Relaxed structures from a DFT study of these cases:
- a Si dangling bond (backed by three C) with added O near the interface of SiO2 on the polar faces of 4H-SiC
- a Si dangling bond (backed by three C) near the interface of SiO2 on the polar faces of 4H-SiC

They can include metastable forms and reference structures, such as a clean host or a free molecule. Learned potentials proposed many of the starting structures, and made any amorphous part.

A periodic cell (C91H7O64Si120, charge +2, net moment 1 μB), relaxed in r2SCAN:
282
Lattice="11.0972 0 0 -0.4268 11.089 0 -0.8096 0.6209 25.9901" pbc="T T T"
C 4.057 4.634 0.495
C 4.93 1.634 0.637
C 3.173 7.627 0.611
C 10.853 0.111 0.749
C 7.964 1.042 0.714
C 1.885 2.384 0.747
C 0.961 5.29 0.698
C 6.164 6.861 0.687
C 8.281 9.028 0.688
C 2.319 10.563 0.744
C 10.01 3.046 0.769
C 7.028 3.886 0.763
C 9.194 6.054 0.781
C 0.19 8.29 0.788
C 5.304 9.816 0.77
Si 3.624 2.901 1.224
Si 2.758 5.865 1.161
Si 6.587 2.174 1.336
Si 5.733 5.132 1.283
Si 7.849 7.337 1.344
Si 4.877 8.089 1.32
Si 1.902 8.827 1.331
Si 7.029 10.324 1.255
Si 4.031 11.046 1.35
Si 1.458 0.662 1.367
Si 0.596 3.572 1.376
Si 8.733 4.308 1.377
Si -0.222 6.606 1.434
Si 9.982 9.507 1.366
Si 9.633 1.362 1.484
C 2.749 5.843 3.115
C 6.598 2.148 3.224
C 3.621 2.898 3.155
C 8.737 4.356 3.25
C 5.73 5.11 3.185
C 7.883 7.316 3.223
C 4.881 8.071 3.205
C 1.909 8.807 3.221
C 10.005 9.521 3.249
C 7.039 10.311 3.179
C 4.038 11.035 3.232
C 1.471 0.669 3.25
C 9.605 1.387 3.321
C 0.62 3.609 3.252
C -0.219 6.571 3.277
Si 3.186 1.18 3.85
Si 5.31 3.387 3.834
Si 2.342 4.126 3.814
Si 7.438 5.593 3.847
Si 4.45 6.342 3.816
Si 1.503 7.078 3.846
Si 6.591 8.574 3.829
Si 6.171 0.429 3.854
Si 0.212 1.895 3.914
Si 8.299 2.632 3.882
Si 10.445 4.843 3.884
Si 9.583 7.811 3.885
Si 3.609 9.31 3.859
Si 0.623 10.03 3.874
Si 8.727 10.753 3.892
C 6.175 0.416 5.748
C 5.318 3.38 5.736
C 2.347 4.126 5.728
C 7.446 5.596 5.739
C 4.457 6.343 5.72
C 1.498 7.074 5.741
C 6.595 8.565 5.728
C 3.189 1.172 5.754
C 0.206 1.898 5.79
C 8.302 2.632 5.764
C 10.447 4.851 5.763
C 9.59 7.808 5.766
C 3.612 9.303 5.754
C 0.627 10.03 5.769
C 8.729 10.755 5.774
Si 1.488 0.668 6.402
Si 9.585 1.396 6.385
Si 6.591 2.136 6.375
Si 3.618 2.891 6.383
Si 0.644 3.628 6.379
Si 8.733 4.361 6.37
Si 5.735 5.109 6.358
Si 2.768 5.843 6.379
Si -0.21 6.578 6.371
Si 7.871 7.326 6.362
Si 4.89 8.065 6.369
Si 1.913 8.798 6.388
Si 10.018 9.533 6.399
Si 7.022 10.277 6.394
Si 4.042 11.025 6.389
C 8.736 4.361 8.248
C 5.732 5.115 8.242
C -0.206 6.585 8.247
C 7.869 7.336 8.238
C 1.485 0.673 8.293
C 9.583 1.394 8.26
C 6.587 2.129 8.259
C 3.619 2.89 8.284
C 0.65 3.632 8.26
C 2.765 5.846 8.278
C 4.893 8.067 8.264
C 1.913 8.8 8.28
C 10.018 9.539 8.284
C 7.02 10.281 8.286
C 4.04 11.024 8.287
Si 6.999 3.859 8.841
Si 9.171 6.117 8.833
Si 7.882 0.918 8.922
Si 4.89 1.653 8.944
Si 1.919 2.402 8.931
Si 10.045 3.109 8.859
Si 4.041 4.61 8.922
Si 1.062 5.349 8.917
Si 6.172 6.833 8.894
Si 3.197 7.567 8.921
Si 0.206 8.302 8.909
Si 8.305 9.048 8.912
Si 5.317 9.785 8.928
Si 2.339 10.523 8.921
Si -0.655 11.268 8.918
C 10.059 3.096 10.723
C 6.989 3.853 10.691
C 9.169 6.125 10.683
C 7.885 0.926 10.83
C 1.915 2.416 10.834
C 4.044 4.617 10.83
C 1.059 5.347 10.825
C 6.174 6.835 10.788
C 3.199 7.573 10.827
C 0.199 8.298 10.801
C 8.304 9.05 10.805
C 5.316 9.788 10.831
C 2.333 10.53 10.813
C -0.662 11.279 10.809
C 4.886 1.657 10.87
Si 8.728 4.367 11.116
Si 1.475 0.686 11.43
Si 5.775 5.103 11.405
Si -0.253 6.564 11.419
Si 7.885 7.309 11.409
Si 1.899 8.804 11.427
Si 10.017 9.549 11.423
Si 9.589 1.431 11.478
Si 6.611 2.171 11.466
Si 3.606 2.911 11.518
Si 0.608 3.629 11.475
Si 2.768 5.852 11.469
Si 4.907 8.067 11.482
Si 7.024 10.286 11.458
Si 4.029 11.008 11.496
C 8.758 4.331 12.839
C 1.487 0.689 13.279
C 5.83 5.083 13.279
C -0.267 6.53 13.325
C 7.917 7.27 13.297
C 1.903 8.829 13.314
C 10.031 9.558 13.289
C 7.031 10.281 13.339
C 9.595 1.452 13.447
C 6.633 2.179 13.388
C 0.575 3.629 13.413
C 2.791 5.867 13.377
C 4.933 8.054 13.415
C 4.032 10.992 13.405
C 3.594 2.932 13.473
Si 7.646 5.444 13.825
Si 8.361 2.882 13.909
Si 10.204 4.793 13.879
Si 1.432 7.075 13.905
Si 9.608 7.82 13.894
Si 0.623 10.065 13.926
Si 6.178 0.435 13.989
Si 3.173 1.159 13.987
Si 0.235 1.885 14.022
Si 5.362 3.417 13.983
Si 4.566 6.302 13.955
Si 6.669 8.532 13.989
Si 8.735 10.779 13.963
Si 2.246 4.202 14.069
Si 3.592 9.237 14.074
C 8.724 4.414 15.167
O 1.293 7.601 15.432
O 9.498 7.943 15.511
O 6.054 0.444 15.593
O 2.969 1.058 15.612
O 5.556 3.618 15.602
O 4.785 6.136 15.575
O 6.971 8.576 15.615
O 0.667 10.27 15.554
O 8.729 10.524 15.586
O 0.449 1.706 15.674
O 1.955 4.51 15.666
O 3.447 9.017 15.686
Si 8.467 9.017 16.171
Si 1.543 0.586 16.259
H 8.7 4.457 16.252
Si 5.18 4.882 16.551
H 10.417 1.809 17.146
Si 2.396 5.081 17.138
Si 3.038 8.23 17.091
Si 6.214 0.735 17.168
O 2.511 6.682 17.196
O 7.448 1.768 17.315
O 3.866 4.457 17.385
O 6.248 5.271 17.684
O 8.739 8.975 17.732
O 4.882 1.45 17.764
O 4.489 8.177 17.814
O 1.66 0.442 17.852
O 6.063 10.384 17.866
O 10.01 1.533 17.977
O 2.029 9.098 18.016
O 1.487 4.511 18.343
Si 8.592 2.155 18.392
O 8.705 3.779 18.506
Si 5.553 9.043 18.641
O 8.943 6.484 18.704
Si 1.464 10.309 18.931
O 6.759 8.037 19.031
Si 8.372 7.983 18.956
Si 4.556 2.196 19.173
O 2.991 2.566 19.324
Si 5.873 5.026 19.288
O 5.484 3.468 19.444
Si 8.695 5.077 19.483
O 0.044 10.019 19.636
Si 1.871 3.658 19.684
O 8.133 1.46 19.781
H 4.812 5.914 19.754
O 4.875 9.533 20.01
O 0.518 2.958 20.237
O 7.227 5.227 20.152
O 2.506 10.622 20.155
O 4.97 1.134 20.31
O 9.022 8.591 20.293
O 9.803 4.86 20.634
Si 4.051 10.734 20.675
Si 10.074 9.702 20.805
O 2.416 4.631 20.894
Si 8.649 1.168 21.277
Si -0.536 3.594 21.305
O 9.244 10.998 21.311
O 9.486 2.483 21.747
O 1.052 6.704 21.748
O -0.233 9.045 22.066
O 7.336 0.916 22.217
Si 1.631 5.246 22.173
O 4.49 10.648 22.24
O 0.378 4.233 22.513
Si 0.195 7.656 22.733
Si 5.604 11.505 23.056
O 9.961 6.813 23.187
O 2.51 5.51 23.517
O 5.219 1.554 23.843
O 1.136 7.93 24.038
O 8.82 4.468 24.096
O 4.119 3.703 24.221
O 9.769 2.035 24.314
O 5.08 5.988 24.306
O 3.942 8.186 24.261
O 6.698 8.228 24.279
O 2.401 10.125 24.331
O 8.709 10.374 24.325
O 6.148 10.636 24.304
O 0 11.23 24.324
O 2.609 1.599 24.363
Si 9.587 5.88 24.431
Si 3.675 5.177 24.586
Si 4.071 2.205 24.733
Si 2.443 8.566 24.74
Si 5.325 7.512 24.799
Si 7.316 9.669 24.815
Si 1.501 11.324 24.884
Si 9.634 11.623 24.866
Si 8.795 3.12 25.026
O 7.443 2.136 25.319
O -0.106 5.702 25.284
O 8.57 6.773 25.356
H 0.993 3.018 25.642
H 6.25 4.492 25.658
H -0.639 8.861 25.683
H 4.463 10.448 25.667

A periodic cell (C91H7O64Si120, charge +3), relaxed in r2SCAN:
282
Lattice="11.0972 0 0 -0.4268 11.089 0 -0.8096 0.6209 25.9901" pbc="T T T"
C 4.055 4.634 0.484
C 4.933 1.634 0.625
C 3.171 7.634 0.594
C 10.855 0.116 0.744
C 7.967 1.047 0.701
C 1.886 2.392 0.742
C 0.955 5.288 0.678
C 6.168 6.863 0.677
C 8.282 9.036 0.678
C 2.32 10.573 0.738
C 10.008 3.049 0.761
C 7.028 3.891 0.756
C 9.206 6.053 0.762
C 0.195 8.3 0.779
C 5.305 9.823 0.764
Si 3.626 2.907 1.218
Si 2.763 5.879 1.154
Si 6.581 2.181 1.331
Si 5.73 5.14 1.278
Si 7.843 7.356 1.342
Si 4.876 8.098 1.312
Si 1.907 8.841 1.326
Si 7.026 10.334 1.253
Si 4.03 11.055 1.346
Si 1.458 0.671 1.364
Si 0.59 3.574 1.374
Si 8.731 4.312 1.375
Si -0.219 6.629 1.438
Si 9.98 9.518 1.363
Si 9.634 1.369 1.483
C 3.63 2.907 3.149
C 2.756 5.853 3.108
C 1.478 0.681 3.247
C 6.607 2.158 3.219
C 0.626 3.621 3.248
C 8.745 4.368 3.246
C 5.737 5.12 3.18
C 7.893 7.325 3.217
C 4.889 8.08 3.199
C 1.917 8.817 3.216
C 10.013 9.531 3.245
C 7.048 10.321 3.175
C 4.046 11.045 3.228
C 9.612 1.399 3.318
C -0.21 6.582 3.273
Si 3.194 1.192 3.848
Si 5.316 3.399 3.833
Si 2.35 4.138 3.811
Si 7.444 5.605 3.849
Si 4.458 6.354 3.816
Si 1.514 7.093 3.847
Si 6.597 8.587 3.828
Si 6.178 0.441 3.854
Si 0.22 1.908 3.914
Si 8.307 2.645 3.883
Si 10.452 4.855 3.885
Si 9.59 7.826 3.889
Si 3.617 9.322 3.858
Si 0.632 10.043 3.873
Si 8.736 10.766 3.893
C 6.191 0.432 5.747
C 5.332 3.396 5.734
C 2.36 4.141 5.725
C 7.46 5.612 5.74
C 4.47 6.357 5.719
C 1.511 7.09 5.74
C 6.61 8.579 5.727
C 3.203 1.188 5.751
C 0.219 1.915 5.788
C 8.316 2.651 5.764
C 10.46 4.868 5.763
C 9.604 7.823 5.767
C 3.627 9.318 5.752
C 0.641 10.046 5.768
C 8.745 10.771 5.774
Si 1.502 0.685 6.4
Si 9.601 1.414 6.386
Si 6.607 2.154 6.376
Si 3.632 2.908 6.382
Si 0.658 3.646 6.382
Si 8.748 4.38 6.375
Si 5.749 5.125 6.36
Si 2.782 5.857 6.382
Si -0.195 6.594 6.375
Si 7.887 7.341 6.366
Si 4.905 8.08 6.369
Si 1.928 8.813 6.389
Si 10.035 9.549 6.401
Si 7.038 10.293 6.394
Si 4.059 11.041 6.386
C 5.752 5.135 8.245
C 7.892 7.353 8.245
C 1.504 0.695 8.29
C 9.603 1.415 8.262
C 6.609 2.152 8.26
C 3.638 2.911 8.283
C 0.668 3.654 8.266
C 8.758 4.386 8.257
C 2.784 5.864 8.282
C -0.183 6.605 8.252
C 4.914 8.084 8.264
C 1.933 8.819 8.28
C 10.039 9.557 8.286
C 7.041 10.3 8.285
C 4.063 11.044 8.282
Si 7.022 3.882 8.847
Si 9.2 6.141 8.849
Si 7.902 0.938 8.921
Si 4.912 1.676 8.94
Si 1.939 2.423 8.931
Si 10.064 3.131 8.865
Si 4.062 4.632 8.928
Si 1.082 5.371 8.929
Si 6.195 6.853 8.898
Si 3.22 7.586 8.924
Si 0.228 8.321 8.916
Si 8.326 9.068 8.913
Si 5.338 9.803 8.926
Si 2.362 10.545 8.914
Si -0.635 11.288 8.917
C 10.081 3.121 10.733
C 7.018 3.885 10.7
C 9.211 6.159 10.707
C 7.907 0.95 10.828
C 1.937 2.443 10.834
C 4.068 4.645 10.838
C 1.083 5.374 10.842
C 6.201 6.86 10.794
C 3.225 7.596 10.827
C 0.226 8.324 10.809
C 8.325 9.074 10.805
C 5.337 9.811 10.829
C 2.357 10.56 10.797
C -0.641 11.304 10.808
C 4.911 1.69 10.862
Si 8.754 4.405 11.133
Si 1.496 0.711 11.424
Si 5.797 5.134 11.419
Si 7.912 7.337 11.42
Si 1.928 8.837 11.435
Si 10.037 9.575 11.426
Si 9.609 1.455 11.485
Si 6.636 2.199 11.466
Si 3.627 2.94 11.526
Si 0.629 3.655 11.489
Si 2.787 5.883 11.494
Si -0.206 6.603 11.473
Si 4.928 8.09 11.494
Si 7.045 10.312 11.459
Si 4.047 11.042 11.484
C 8.811 4.36 12.857
C 1.515 0.712 13.269
C 5.868 5.106 13.294
C 7.956 7.29 13.308
C 1.935 8.854 13.289
C 10.052 9.583 13.288
C 7.057 10.303 13.336
C 9.619 1.472 13.449
C 6.668 2.206 13.382
C 0.602 3.648 13.418
C 2.82 5.893 13.391
C -0.192 6.58 13.418
C 4.961 8.07 13.425
C 4.061 11.033 13.375
C 3.622 2.958 13.477
Si 8.389 2.913 13.926
Si 10.241 4.834 13.928
Si 7.675 5.473 13.853
Si 9.638 7.857 13.925
Si 0.65 10.083 13.916
Si 6.195 0.464 13.984
Si 3.191 1.186 13.996
Si 0.255 1.905 14.038
Si 5.389 3.438 13.996
Si 4.576 6.316 13.991
Si 6.688 8.559 13.999
Si 8.754 10.805 13.978
Si 2.258 4.237 14.1
Si 1.526 7.168 14.056
Si 3.609 9.294 14.071
C 8.743 4.438 15.188
O 9.538 7.991 15.537
O 0.668 10.272 15.535
O 6.044 0.457 15.574
O 2.973 1.065 15.61
O 5.601 3.616 15.604
O 4.732 6.088 15.606
O 1.647 7.502 15.617
O 6.996 8.588 15.615
O 8.738 10.548 15.596
O 0.466 1.708 15.677
O 1.931 4.511 15.682
O 3.437 9.14 15.664
Si 8.478 9.045 16.196
Si 1.554 0.576 16.267
H 8.707 4.472 16.274
Si 5.13 4.826 16.588
Si 2.785 8.081 16.911
Si 6.168 0.7 17.166
H 10.447 1.877 17.202
Si 2.358 4.964 17.214
O 7.43 1.701 17.316
O 3.826 4.287 17.363
O 2.519 6.519 17.509
O 4.853 1.46 17.736
O 6.171 5.218 17.739
O 4.314 8.149 17.655
O 8.706 8.98 17.756
O 5.947 10.326 17.825
O 1.858 9.006 17.907
O 1.219 11.494 17.85
O 9.997 1.538 17.984
O 1.424 4.279 18.339
Si 8.563 2.135 18.384
O 8.646 3.765 18.478
Si 5.401 8.941 18.516
O 8.877 6.47 18.719
O 6.651 7.961 18.881
Si 8.265 7.963 18.942
Si 1.395 10.204 18.877
Si 4.528 2.118 19.188
Si 5.818 4.957 19.346
O 2.964 2.444 19.413
O 5.438 3.395 19.514
Si 8.649 5.049 19.477
O -0.043 9.966 19.584
Si 1.82 3.52 19.725
O 8.108 1.446 19.775
H 4.756 5.838 19.823
O 4.791 9.376 19.946
O 2.451 10.491 20.103
O 4.963 0.984 20.245
O 7.192 5.172 20.18
O 0.47 2.844 20.316
O 8.876 8.597 20.294
O 9.782 4.809 20.604
Si 4.002 10.597 20.613
Si 9.996 9.672 20.764
O 2.354 4.55 20.897
Si 8.604 1.142 21.271
Si -0.593 3.549 21.324
O 9.216 10.986 21.308
O 1.047 6.671 21.742
O 9.402 2.469 21.783
O -0.281 9.008 22.01
O 7.282 0.863 22.191
Si 1.589 5.199 22.166
O 4.459 10.542 22.188
O 0.312 4.223 22.531
Si 0.189 7.648 22.694
Si 5.547 11.433 23.002
O 9.955 6.809 23.172
O 2.482 5.451 23.515
O 5.156 1.48 23.799
O 1.136 7.951 23.999
O 8.799 4.473 24.098
O 4.175 3.696 24.224
O 9.767 2.04 24.321
O 5.066 5.993 24.291
O 3.944 8.2 24.252
O 6.714 8.208 24.283
O 2.409 10.147 24.329
O 8.693 10.386 24.32
O 6.112 10.601 24.278
O -0.007 11.219 24.321
O 2.576 1.632 24.371
Si 9.582 5.878 24.405
Si 3.673 5.161 24.562
Si 4.066 2.192 24.709
Si 2.44 8.58 24.71
Si 5.321 7.514 24.781
Si 7.303 9.671 24.795
Si 1.494 11.338 24.873
Si 9.63 11.624 24.855
Si 8.784 3.121 25.016
O 7.425 2.139 25.312
O -0.116 5.735 25.283
O 8.586 6.78 25.358
H 0.992 3.027 25.637
H 6.248 4.497 25.651
H -0.635 8.868 25.674
H 4.468 10.459 25.661

A periodic cell (C91H7O64Si120, net moment 1 μB), relaxed in r2SCAN:
282
Lattice="11.0972 0 0 -0.4268 11.089 0 -0.8096 0.6209 25.9901" pbc="T T T"
C 4.064 4.635 0.492
C 4.938 1.634 0.635
C 3.169 7.632 0.609
C 7.964 1.046 0.728
C 0.974 5.307 0.719
C 6.158 6.867 0.688
C 8.275 9.035 0.689
C 10.853 0.118 0.759
C 1.888 2.389 0.755
C 10.014 3.058 0.781
C 7.038 3.897 0.77
C 9.188 6.074 0.808
C 0.186 8.297 0.795
C 5.306 9.822 0.778
C 2.319 10.569 0.753
Si 3.632 2.902 1.222
Si 2.759 5.859 1.155
Si 6.599 2.181 1.336
Si 5.74 5.136 1.281
Si 7.855 7.33 1.339
Si 4.878 8.091 1.318
Si 1.9 8.826 1.331
Si 7.036 10.328 1.262
Si 1.462 0.669 1.373
Si 0.608 3.586 1.376
Si 8.742 4.325 1.383
Si -0.22 6.595 1.428
Si 9.983 9.507 1.367
Si 4.037 11.049 1.354
Si 9.637 1.372 1.488
C 2.762 5.854 3.118
C 6.605 2.163 3.229
C 3.631 2.908 3.156
C 5.739 5.122 3.188
C 7.886 7.33 3.227
C 4.888 8.082 3.208
C 1.916 8.816 3.225
C 7.045 10.323 3.186
C 4.045 11.047 3.236
C 1.478 0.68 3.256
C 9.612 1.4 3.326
C 0.629 3.621 3.257
C 8.746 4.369 3.259
C -0.209 6.584 3.284
C 10.01 9.531 3.253
Si 5.321 3.399 3.835
Si 2.353 4.138 3.813
Si 7.449 5.607 3.849
Si 4.46 6.353 3.817
Si 1.51 7.085 3.845
Si 6.602 8.583 3.829
Si 6.183 0.442 3.854
Si 3.196 1.191 3.85
Si 0.221 1.909 3.916
Si 8.31 2.646 3.885
Si 10.457 4.857 3.887
Si 9.593 7.817 3.883
Si 3.618 9.319 3.858
Si 0.63 10.038 3.873
Si 8.738 10.763 3.893
C 5.332 3.398 5.74
C 2.361 4.143 5.73
C 7.46 5.613 5.745
C 4.472 6.359 5.726
C 1.512 7.09 5.745
C 6.61 8.581 5.734
C 6.19 0.435 5.75
C 3.203 1.19 5.756
C 0.219 1.916 5.793
C 8.316 2.651 5.769
C 10.461 4.868 5.769
C 9.604 7.824 5.769
C 3.627 9.32 5.756
C 0.641 10.046 5.771
C 8.744 10.772 5.778
Si 1.501 0.687 6.401
Si 9.599 1.414 6.387
Si 6.606 2.157 6.377
Si 3.632 2.911 6.384
Si 0.659 3.648 6.383
Si 8.748 4.381 6.376
Si 5.749 5.128 6.362
Si 2.782 5.861 6.383
Si -0.195 6.596 6.374
Si 7.886 7.343 6.367
Si 4.905 8.083 6.37
Si 1.928 8.815 6.389
Si 10.032 9.549 6.4
Si 7.036 10.294 6.394
Si 4.058 11.043 6.387
C 5.752 5.136 8.248
C 7.891 7.354 8.247
C 1.503 0.696 8.291
C 9.602 1.416 8.261
C 6.608 2.154 8.261
C 3.638 2.913 8.285
C 0.669 3.655 8.266
C 8.759 4.386 8.258
C 2.784 5.865 8.284
C -0.184 6.607 8.253
C 4.913 8.086 8.267
C 1.933 8.82 8.282
C 10.038 9.558 8.287
C 7.04 10.302 8.287
C 4.062 11.046 8.284
Si 7.022 3.885 8.849
Si 7.901 0.941 8.92
Si 4.91 1.679 8.94
Si 1.937 2.426 8.931
Si 10.065 3.131 8.863
Si 4.061 4.635 8.929
Si 1.08 5.373 8.928
Si 9.199 6.143 8.851
Si 6.194 6.855 8.9
Si 3.218 7.588 8.926
Si 0.227 8.323 8.916
Si 8.325 9.069 8.913
Si 5.336 9.806 8.927
Si 2.36 10.548 8.916
Si -0.637 11.289 8.916
C 10.081 3.123 10.726
C 7.02 3.885 10.701
C 9.213 6.157 10.708
C 7.908 0.95 10.827
C 1.937 2.443 10.833
C 4.069 4.645 10.838
C 1.083 5.374 10.842
C 6.202 6.86 10.796
C 3.225 7.596 10.828
C 0.228 8.326 10.808
C 8.326 9.074 10.806
C 5.338 9.811 10.83
C 2.358 10.56 10.796
C -0.64 11.303 10.806
C 4.911 1.689 10.862
Si 8.765 4.396 11.13
Si 1.501 0.709 11.42
Si 5.801 5.13 11.416
Si 7.917 7.333 11.417
Si 1.932 8.836 11.434
Si 10.041 9.572 11.42
Si 9.613 1.454 11.473
Si 6.638 2.197 11.459
Si 3.629 2.937 11.519
Si 0.631 3.653 11.481
Si 2.79 5.881 11.492
Si -0.202 6.603 11.469
Si 4.93 8.087 11.49
Si 7.047 10.309 11.454
Si 4.05 11.039 11.481
C 8.796 4.376 12.854
C 1.511 0.713 13.267
C 5.859 5.111 13.294
C 7.95 7.298 13.308
C 1.933 8.852 13.284
C 10.051 9.587 13.284
C 7.054 10.306 13.334
C 9.617 1.478 13.444
C 6.665 2.208 13.377
C 0.598 3.652 13.418
C 2.814 5.896 13.389
C -0.193 6.584 13.414
C 4.955 8.073 13.424
C 4.059 11.034 13.376
C 3.618 2.958 13.472
Si 7.676 5.471 13.837
Si 8.392 2.913 13.907
Si 10.244 4.833 13.909
Si 9.64 7.854 13.908
Si 0.657 10.078 13.898
Si 6.196 0.463 13.966
Si 3.194 1.183 13.979
Si 0.258 1.904 14.019
Si 5.389 3.435 13.976
Si 4.574 6.315 13.975
Si 1.531 7.174 14.047
Si 6.687 8.556 13.984
Si 8.757 10.805 13.959
Si 2.263 4.236 14.083
Si 3.605 9.289 14.063
C 8.751 4.431 15.181
O 9.538 7.992 15.526
O 0.669 10.266 15.525
O 6.055 0.463 15.565
O 2.973 1.067 15.601
O 5.595 3.607 15.594
O 4.724 6.085 15.601
O 1.648 7.471 15.614
O 6.993 8.593 15.61
O 8.739 10.552 15.587
O 0.459 1.7 15.669
O 1.951 4.494 15.678
O 3.447 9.137 15.658
Si 1.554 0.57 16.245
Si 8.479 9.046 16.172
H 8.721 4.463 16.267
Si 5.125 4.819 16.567
Si 2.779 8.059 16.882
H 10.413 1.816 17.13
Si 6.165 0.699 17.151
Si 2.369 4.969 17.202
O 7.42 1.708 17.327
O 3.835 4.276 17.366
O 2.537 6.508 17.532
O 4.848 1.457 17.728
O 6.175 5.208 17.721
O 4.303 8.155 17.668
O 8.711 8.978 17.738
O 5.95 10.334 17.826
O 1.221 11.484 17.835
O 1.847 8.988 17.894
O 9.996 1.541 17.957
O 1.43 4.273 18.327
Si 8.568 2.131 18.378
O 8.65 3.759 18.489
Si 5.395 8.941 18.5
O 8.879 6.468 18.72
O 6.656 7.963 18.867
Si 8.268 7.967 18.923
Si 1.406 10.192 18.856
Si 4.526 2.118 19.177
Si 5.814 4.955 19.321
O 2.964 2.442 19.417
O 5.438 3.394 19.508
Si 8.646 5.048 19.48
O -0.025 9.964 19.591
Si 1.82 3.526 19.715
O 8.133 1.437 19.773
H 4.754 5.838 19.799
O 4.824 9.382 19.951
O 2.472 10.483 20.079
O 4.968 0.988 20.235
O 7.182 5.174 20.167
O 0.467 2.85 20.302
O 8.883 8.599 20.276
O 9.772 4.806 20.613
Si 4.019 10.597 20.607
Si 10.009 9.659 20.765
O 2.355 4.553 20.89
Si 8.614 1.132 21.275
Si -0.588 3.548 21.328
O 9.227 10.975 21.306
O 9.414 2.459 21.78
O 1.044 6.661 21.751
O -0.282 8.984 22.008
O 7.284 0.859 22.179
Si 1.6 5.194 22.174
O 4.467 10.553 22.183
O 0.329 4.207 22.523
Si 0.186 7.629 22.719
Si 5.551 11.44 23.014
O 9.962 6.794 23.196
O 2.502 5.444 23.508
O 5.153 1.495 23.785
O 1.142 7.944 24.005
O 8.817 4.472 24.107
O 4.171 3.694 24.23
O 9.778 2.049 24.332
O 5.064 5.998 24.294
O 3.936 8.197 24.259
O 6.687 8.232 24.278
O 2.395 10.14 24.335
O 8.687 10.4 24.327
O 6.12 10.621 24.286
O -0.009 11.227 24.334
O 2.587 1.619 24.378
Si 9.594 5.882 24.464
Si 3.677 5.161 24.586
Si 4.072 2.192 24.73
Si 2.437 8.576 24.74
Si 5.316 7.517 24.804
Si 7.301 9.675 24.819
Si 1.491 11.334 24.898
Si 9.627 11.634 24.881
Si 8.793 3.131 25.041
O 7.438 2.147 25.319
O -0.088 5.671 25.282
O 8.567 6.78 25.355
H 0.996 3.022 25.65
H 6.26 4.506 25.665
H -0.642 8.869 25.69
H 4.467 10.458 25.675
